Relaxed structures: amorphous SiO2/HfO2 with an oxide layer of 75% Zr and 25% W

Each slab has the added oxide between SiO2 below and HfO2 above. Learned potentials melted, quenched and relaxed it. DFT then relaxed only its middle, for up to 12 steps.

A slab (Hf24O114Si24W2Zr6), relaxed in r2SCAN:
170
Lattice="10.5 0 0 0 10.5 0 0 0 30" pbc="T T F"
O 8.124 0.929 5.417
O 9.106 3.44 5.618
O 7.974 6.078 5.561
O 7.489 8.835 5.635
O 5.513 0.102 5.731
O 0.269 1.223 5.689
Si 9.298 1.867 6.056
Si 7.098 10.354 6.079
O 2.879 0.58 6.23
O 4.642 2.486 6.322
Si 8.251 4.642 6.34
Si 7.268 7.373 6.315
O 5.643 7.14 6.355
O 6.774 4.021 6.54
O 1.047 9.253 6.494
Si 1.318 0.357 6.61
Si 4.408 0.924 6.614
O 4.247 4.987 6.577
O 2.831 7.26 6.673
Si 5.257 3.793 7.009
Si 4.265 6.544 6.997
Si 1.547 7.996 7.4
O 7.22 0.104 7.691
O 9.171 1.807 7.676
O 9.016 5.047 7.729
O 0.276 7.023 7.683
O 8.074 7.434 7.748
O 1.049 0.831 8.147
O 4.71 0.629 8.204
Si 9.333 6.546 8.303
O 5.75 8.758 8.508
O 5.366 3.629 8.621
O 4.401 6.579 8.619
Si 6.03 10.327 8.745
Si 10.263 1.562 8.828
O 2.059 8.61 8.808
O 2.837 3.448 9.181
O 0.229 2.977 9.459
Si 5.141 7.672 9.508
Si 4.334 3.457 9.834
O 9.298 6.611 9.901
O 9.711 0.605 10.012
Si 1.526 3.645 10.113
O 6.306 0.151 10.301
O 1.329 5.229 10.329
Si 2.526 8.732 10.333
O 6.293 7.03 10.402
O 4.102 8.432 10.481
O 4.73 4.69 10.829
O 4.25 2.202 10.892
O 2.236 10.115 11.095
O 1.801 7.634 11.234
O 9.668 8.77 11.29
Si 9.316 7.192 11.413
Si 9.586 10.386 11.462
O 1.858 3.042 11.582
Si 1.388 6.135 11.661
Si 6.583 10.436 11.915
Si 6.453 7.3 11.99
O 8.165 0.223 12.118
Si 3.26 2.482 12.184
O 10.401 6.332 12.249
O 7.983 6.918 12.27
O 6.247 8.874 12.278
Si 5.209 4.633 12.382
O 0.24 0.398 12.493
Si 1.808 10.488 12.638
O 5.398 6.259 12.732
O 2.435 5.794 12.818
O 6.502 3.85 12.909
O 5.847 0.916 12.956
O 2.828 1.194 13.044
O 4.055 3.618 13.082
O 1.934 9.314 13.761
Zr 2.918 7.359 13.985
Zr 6.089 2.414 14.324
O 4.654 8.38 14.381
O 8.084 1.927 14.907
O 7.198 6.949 15.061
O 4.077 6.139 15.267
O 1.5 7.296 15.292
O 4.369 2.468 15.465
W 5.582 7.43 15.661
O 6.446 3.973 15.754
O 1.902 0.82 15.976
Zr 1.084 9.494 16.056
O 6.188 0.782 16.206
O 9.377 10.41 16.25
O 9.644 5.109 16.273
Zr 7.693 5.339 16.444
W 7.991 1.032 16.459
Zr 4.333 4.424 16.539
Hf 3.759 0.815 16.609
O 2.311 4.571 16.677
O 5.87 8.786 16.739
Hf 0.823 6.079 16.76
O 2.895 9.175 16.758
O 10.191 8.01 16.926
O 5.751 6.091 17.008
O 8.354 2.325 17.655
O 3.679 2.24 17.98
O 1.615 7.146 18.292
O 7.954 4.919 18.413
O 0.822 9.933 18.424
O 7.739 10.308 18.377
O 0.685 2.378 18.531
O 4.136 4.749 18.521
O 7.712 7.654 18.458
O 4.334 10.318 18.505
O 0.618 4.919 18.612
Hf 9.394 8.864 18.574
O 4.352 7.665 18.655
Hf 2.344 3.627 18.805
Hf 9.534 3.63 18.892
Hf 2.696 8.798 18.887
Zr 6.034 8.817 18.884
O 6.048 2.111 19.861
O 9.721 7.41 19.928
Hf 0.754 0.913 19.979
Hf 4.303 1.184 20.028
Hf 7.725 6.186 20.042
Hf 7.664 1.024 20.086
Hf 4.395 6.147 20.06
Hf 0.943 6.355 20.119
O 9.349 2.157 20.224
O 2.533 2.196 20.274
O 6.09 7.432 20.369
O 9.538 10.12 20.391
O 2.506 10.181 20.446
O 2.506 4.88 20.471
O 9.454 4.869 20.535
O 6.075 4.981 20.529
O 2.594 7.478 20.508
O 6.051 10.13 20.51
O 0.781 0.777 22.156
O 4.281 0.784 22.152
O 7.781 0.785 22.154
O 0.785 6.027 22.159
O 4.282 6.036 22.157
O 7.781 6.037 22.16
O 0.783 3.502 22.35
O 7.785 3.511 22.347
O 0.782 8.751 22.341
O 4.282 3.51 22.353
O 4.283 8.758 22.354
O 7.781 8.758 22.353
Hf 2.532 4.623 22.642
Hf 6.033 4.627 22.638
Hf 9.535 4.625 22.641
Hf 2.531 9.872 22.634
Hf 6.031 9.875 22.64
Hf 9.533 9.874 22.635
Hf 0.781 2.034 23.741
Hf 4.281 2.037 23.738
Hf 7.782 2.041 23.737
Hf 0.782 7.289 23.739
Hf 4.281 7.287 23.743
Hf 7.781 7.29 23.744
O 2.53 0.742 24.106
O 6.029 0.747 24.109
O 9.531 0.744 24.108
O 2.534 5.994 24.113
O 6.03 5.996 24.112
O 9.532 5.996 24.112
O 2.53 3.183 24.17
O 6.034 3.187 24.162
O 9.532 3.186 24.167
O 2.527 8.436 24.165
O 6.032 8.438 24.171
O 9.535 8.438 24.163

A slab (Hf24O114Si24W2Zr6), relaxed in r2SCAN:
170
Lattice="10.5 0 0 0 10.5 0 0 0 29" pbc="T T F"
O 7.371 4.934 5.049
O 4.651 5.591 5.021
O 6.246 7.569 5.235
O 1.428 1.684 5.296
O 9.384 2.866 5.29
O 2.756 3.813 5.257
Si 6.162 5.963 5.538
O 9.777 0.232 5.56
O 4.251 1.66 5.723
Si 3.29 5.213 5.839
Si 10.389 1.69 5.864
Si 2.782 2.344 5.945
O 6.855 2.518 5.9
Si 8.045 3.649 5.877
O 2.093 6.323 5.851
O 6.211 10.37 5.861
O 8.3 8.687 6.009
O 0.492 8.458 6.199
Si 6.706 8.83 6.181
Si 5.757 1.38 6.336
Si 9.676 9.382 6.444
Si 1.117 7.121 6.89
O 6.214 5.723 7.143
O 8.59 4.231 7.317
O 3.717 4.89 7.369
O 10.267 6.33 7.376
O 10.495 1.789 7.496
O 2.528 2.356 7.563
O 6.161 8.542 7.678
O 5.701 1.542 7.949
O 9.468 9.701 8.015
Si 9.78 4.975 8.142
O 0.676 4.146 8.181
Si 5.046 5.304 8.175
O 2.06 7.514 8.161
Si 1.121 2.605 8.337
O 5.604 4.014 8.951
O 4.819 6.625 9.064
Si 5.867 7.88 9.134
Si 5.925 2.466 9.28
O 9.229 5.069 9.624
Si 9.825 9.831 9.61
Si 1.602 7.912 9.66
O 0.89 9.372 9.711
O 7.227 7.169 9.76
O 1.205 2.279 9.903
O 7.428 2.3 9.884
O 5.331 9.006 10.133
O 0.669 6.711 10.219
O 9.454 0.752 10.337
O 9.082 8.735 10.539
O 4.946 2.146 10.555
O 2.886 7.907 10.603
Si 10.177 5.6 10.81
Si 8.165 7.531 11.026
Si 8.097 1.378 11.052
O 2.981 3.804 11.087
Si 1.508 3.135 11.244
O 7.174 0.118 11.37
O 0.445 4.366 11.502
Si 4.435 3.276 11.628
O 9.075 6.359 11.71
O 5.466 4.521 11.822
Zr 5.881 9.352 12.043
Si 3.166 7.551 12.127
O 7.202 7.815 12.315
O 4.739 7.306 12.374
O 1.418 2.195 12.543
O 8.223 2.227 12.481
O 2.339 6.158 12.539
O 4.2 2.63 13.082
Zr 6.043 5.85 13.144
O 2.641 8.714 13.065
O 5.837 10.307 13.74
O 7.684 4.553 13.785
Si 7.951 2.91 13.958
Zr 2.59 2.108 14.13
W 1.563 5.688 14.124
O 10.285 5.747 14.085
O 3.42 0.348 14.314
O 4.923 5.088 14.596
O 2.113 4.122 14.697
O 6.617 2.376 14.852
O 9.244 2.751 14.943
O 6.918 6.823 15.007
Zr 2.765 9.04 15.048
O 4.548 7.996 15.081
O 2.123 6.888 15.226
O 0.81 9.424 15.304
Zr 5.309 0.568 15.437
Zr 8.718 5.765 15.478
Si 5.932 7.833 15.828
O 1.437 1.751 15.923
O 4.152 2.343 16.039
Hf 5.509 3.889 15.965
O 6.59 9.335 16.098
O 9.27 7.505 16.167
O 7.524 4.366 16.478
O 3.751 10.162 16.61
Hf 10.182 2.503 16.718
O 10.303 4.794 16.736
Hf 10.309 9.098 16.881
O 9.593 0.588 17.225
O 1.101 7.44 17.45
O 5.773 7.447 17.424
Hf 2.607 1.153 17.473
O 5.852 0.715 17.716
O 5.477 4.77 17.846
O 1.524 9.944 17.932
O 1.996 5.058 17.999
W 0.409 5.942 18.185
Hf 6.544 9.318 18.178
O 1.106 2.416 18.336
O 8.944 2.725 18.429
O 8.889 5.934 18.36
O 8.534 9.109 18.415
Hf 7.492 4.225 18.508
O 3.595 2.37 18.869
Hf 8.956 0.778 19.233
O 3.499 7.625 19.206
Hf 5.062 6.387 19.258
Hf 5.286 1.474 19.509
Hf 2.124 3.735 19.505
Hf 2.041 8.871 19.531
O 6.562 2.867 19.571
O 0.048 7.52 19.559
Hf 8.484 7.341 19.718
O 6.53 7.979 19.697
O 0.349 4.907 19.841
O 7.041 0.138 19.884
O 3.485 10.313 19.904
O 3.668 4.98 20
O 7.042 5.558 19.962
O 10.499 10.403 19.998
O 1.8 1.285 21.582
O 5.295 1.283 21.576
O 8.804 1.286 21.574
O 1.801 6.534 21.578
O 5.298 6.534 21.578
O 8.802 6.537 21.576
O 1.799 4.011 21.772
O 5.296 4.013 21.767
O 8.798 4.015 21.769
O 1.801 9.26 21.77
O 5.297 9.262 21.774
O 8.8 9.266 21.77
Hf 0.048 5.131 22.061
Hf 3.547 5.132 22.063
Hf 7.047 5.132 22.061
Hf 0.052 10.383 22.063
Hf 3.548 10.381 22.067
Hf 7.048 10.38 22.061
Hf 1.798 2.547 23.163
Hf 5.296 2.546 23.157
Hf 8.798 2.545 23.156
Hf 1.799 7.796 23.161
Hf 5.298 7.795 23.162
Hf 8.8 7.798 23.158
O 0.049 1.257 23.533
O 3.55 1.258 23.536
O 7.049 1.256 23.527
O 0.049 6.508 23.53
O 3.548 6.507 23.533
O 7.05 6.507 23.53
O 0.046 3.698 23.587
O 3.548 3.699 23.589
O 7.045 3.696 23.583
O 0.049 8.95 23.588
O 3.547 8.948 23.594
O 7.049 8.948 23.587

A slab (Hf24O114Si24W2Zr6), relaxed in r2SCAN:
170
Lattice="10.5 0 0 0 10.5 0 0 0 30" pbc="T T F"
O 0.847 8.879 5.325
O 0.932 1.259 5.541
O 0.265 6.257 5.652
O 2.784 7.264 5.668
Si 1.23 7.497 6.096
O 1.045 3.868 6.246
Si 0.783 10.255 6.176
O 8.918 4.305 6.314
O 5.348 8.243 6.278
O 4.71 5.647 6.405
Si 4.135 7.156 6.524
Si 10.377 4.962 6.559
Si 1.398 2.364 6.67
O 9.794 10.191 6.773
O 8.168 1.87 6.896
O 2.973 2.084 6.972
O 4.761 0.127 7.062
O 6.418 3.913 7.093
O 2.071 10.156 7.195
Si 7.937 3.423 7.269
Si 5.804 9.42 7.346
O 7.31 9.97 7.278
Si 8.584 0.428 7.52
Si 3.33 0.616 7.601
Si 5.347 4.935 7.721
O 1.03 7.616 7.725
O 0.608 2.029 8.051
O 10.328 5.417 8.121
O 3.703 7.353 8.083
O 4.253 4.157 8.63
O 5.888 6.121 8.743
O 8.192 3.64 8.843
O 5.713 8.797 8.85
Si 0.256 6.779 8.89
O 9.165 0.664 9.042
Si 4.938 7.411 9.14
O 3.46 0.611 9.209
Si 10.467 1.517 9.444
O 9.657 7.786 9.558
O 1.488 6.408 9.912
O 2.598 2.797 10.144
Si 3.96 3.672 10.148
O 1.058 0.624 10.23
Si 8.747 3.647 10.342
Si 2.548 1.212 10.413
O 10.089 2.751 10.398
O 4.091 7.371 10.533
O 9.043 5.154 10.798
O 5.127 2.781 10.863
Si 2.8 6.378 10.865
O 3.576 4.964 10.996
Si 9.026 8.314 10.964
O 7.359 8.469 10.982
O 7.676 3.016 11.35
O 6.626 0.619 11.487
O 9.147 9.861 11.577
Si 6.36 2.216 11.793
Si 7.509 9.84 11.905
O 2.891 1.05 12.028
O 9.527 7.298 12.108
Si 8.865 5.825 12.277
O 2.218 6.656 12.313
O 7.29 6.026 12.602
O 6.166 2.418 13.372
O 9.664 4.964 13.357
O 7.216 9.437 13.465
W 2.334 1.725 13.708
O 1.424 3.216 13.697
Zr 5.815 6.428 13.847
Si 2.535 7.091 13.816
O 4.752 4.822 13.853
O 4.106 7.483 13.976
O 1.548 8.3 14.118
O 1.229 0.6 14.444
O 3.764 2.064 14.722
O 2.103 5.854 14.854
O 9.477 8.84 14.874
Si 7.927 9.192 14.918
Hf 5.489 3.379 14.981
Zr 0.004 4.502 15.078
O 6.696 5.299 15.35
O 7.216 7.73 15.419
O 9.543 2.894 15.649
Zr 0.741 9.178 15.653
O 7.774 0.032 15.812
O 2.902 9.739 15.761
O 9.261 5.869 15.961
Si 7.73 6.272 16.173
O 6.783 2.917 16.548
O 4.407 4.108 16.693
Zr 2.972 5.5 16.663
Hf 8.731 1.501 16.756
O 1.329 4.207 16.772
O 4.161 7.372 16.904
O 10.425 0.25 16.978
O 1.192 7.668 17.003
O 5.227 10.245 17.034
W 3.822 9.171 17.119
O 7.281 6.267 17.724
Hf 5.939 3.585 18.245
O 2.488 9.64 18.373
O 7.532 1.476 18.478
O 9.941 2.175 18.63
O 2.293 5.588 18.606
O 2.029 1.991 18.666
O 4.892 2.003 18.843
Zr 0.919 3.757 18.774
O 10.111 5.474 18.815
O 7.278 8.968 18.8
Hf 0.713 0.407 18.919
O 5.037 5.412 18.88
Hf 0.734 7.185 18.903
O 4.753 8.863 19.014
O 10.245 8.979 18.999
Zr 6.062 0.155 19.131
Hf 6.054 7.226 19.079
O 7.484 3.868 19.671
Hf 8.582 2.014 20.238
Hf 3.366 2.052 20.282
Hf 3.554 5.443 20.311
Hf 8.744 5.41 20.31
O 2.188 7.431 20.265
Hf 8.663 8.967 20.289
O 2.171 3.816 20.386
O 7.472 7.036 20.432
Hf 3.258 9.118 20.4
O 2.111 0.275 20.565
O 9.929 0.389 20.61
O 7.426 0.248 20.653
O 4.684 0.269 20.745
O 4.637 3.724 20.812
O 9.873 3.689 20.776
O 4.732 7.157 20.797
O 9.948 7.19 20.756
O 3.538 1.992 22.419
O 8.785 1.99 22.415
O 3.533 5.484 22.421
O 8.783 5.484 22.423
O 3.537 8.983 22.422
O 8.785 8.981 22.421
O 0.811 1.987 22.616
O 6.062 1.986 22.611
O 0.808 5.486 22.624
O 6.06 5.484 22.618
O 0.811 8.983 22.619
O 6.061 8.984 22.616
Hf 4.949 0.236 22.905
Hf 10.199 0.235 22.902
Hf 4.945 3.735 22.904
Hf 10.196 3.735 22.908
Hf 4.946 7.233 22.905
Hf 10.196 7.235 22.911
Hf 2.283 1.986 24.003
Hf 7.533 1.986 24
Hf 2.282 5.484 24.008
Hf 7.531 5.484 24.006
Hf 2.282 8.983 24.006
Hf 7.531 8.983 24.004
O 1.136 0.236 24.429
O 3.576 0.237 24.375
O 6.386 0.237 24.429
O 8.825 0.238 24.37
O 1.133 3.733 24.435
O 3.574 3.735 24.377
O 6.383 3.734 24.429
O 8.825 3.734 24.38
O 1.133 7.237 24.439
O 3.573 7.234 24.376
O 6.383 7.236 24.432
O 8.823 7.235 24.381
